Relaxed point defects in HfNi4As2 (P42/mnm)

Each is one defect in a periodic cell, named by the atoms that it adds and removes. Nearby atoms may have rearranged, and its site needn't be the most stable one. Unless it was free, the lattice is the bulk crystal's, which may come from another functional.

One interstitial C atom (As16CHf8Ni32), relaxed in r2SCAN with the lattice free:
57
Lattice="-7.1515 -7.1656 0.0001 -7.0402 7.0542 0 7.0958 0.0557 -7.3541" pbc="T T T"
Ni 4.657 -0.518 -5.854
Ni 2.381 0.517 -5.854
As -1.511 -5.552 -5.522
Hf -3.578 -3.535 -5.479
Ni -0.741 -2.493 -5.476
As -5.558 -1.583 -5.481
As 1.397 -1.614 -5.522
Ni -2.489 -0.674 -5.496
Ni -4.665 0.562 -5.496
As -1.596 1.471 -5.481
Ni 0.58 2.345 -5.458
Ni -6.413 2.381 -5.476
Hf -3.576 3.423 -5.479
Ni -0.583 4.709 -5.458
Ni -2.975 -6.065 -3.796
As -5.118 -5.256 -3.768
As -2.036 5.144 -3.768
Ni -4.179 5.953 -3.796
Ni -1.239 -4.17 -3.669
Ni -5.971 -3.052 -3.708
Hf -7.125 -0.084 -3.688
Hf -0.029 -0.028 -3.688
Ni -1.184 2.94 -3.708
Ni -5.915 4.058 -3.669
As -2.091 -1.966 -3.609
Ni -4.235 -1.157 -3.581
Ni -2.919 1.045 -3.581
As -5.063 1.854 -3.609
Ni -6.469 -4.729 -1.901
Hf -3.631 -3.687 -1.898
Ni -7.837 -2.549 -1.901
Ni -0.639 -2.401 -1.919
As -5.699 -1.67 -1.854
Ni -9.585 -0.73 -1.881
Ni -11.761 0.507 -1.881
As -8.692 1.415 -1.895
As -1.455 1.558 -1.854
Ni -6.515 2.289 -1.919
Hf -3.523 3.575 -1.898
As -5.503 5.527 -1.895
Ni -2.439 -0.574 -1.522
Ni -4.715 0.462 -1.522
Ni -8.184 -4.224 -0.011
Ni -6.122 -3.053 -0.011
As -9.15 -2.079 -0.011
Ni -4.169 -1.731 -0.011
Ni -11.321 -1.242 -0.011
Hf -14.13 -0.119 -0.011
Hf -7.216 -0.105 -0.011
C -3.577 -0.056 -0.011
Ni -10.025 1.019 -0.011
Ni -2.985 1.62 -0.011
As -12.196 1.856 -0.011
As -5.275 2.179 -0.011
Ni -8.097 2.672 -0.011
Ni -6.097 4.27 -0.011
As -8.92 4.764 -0.011
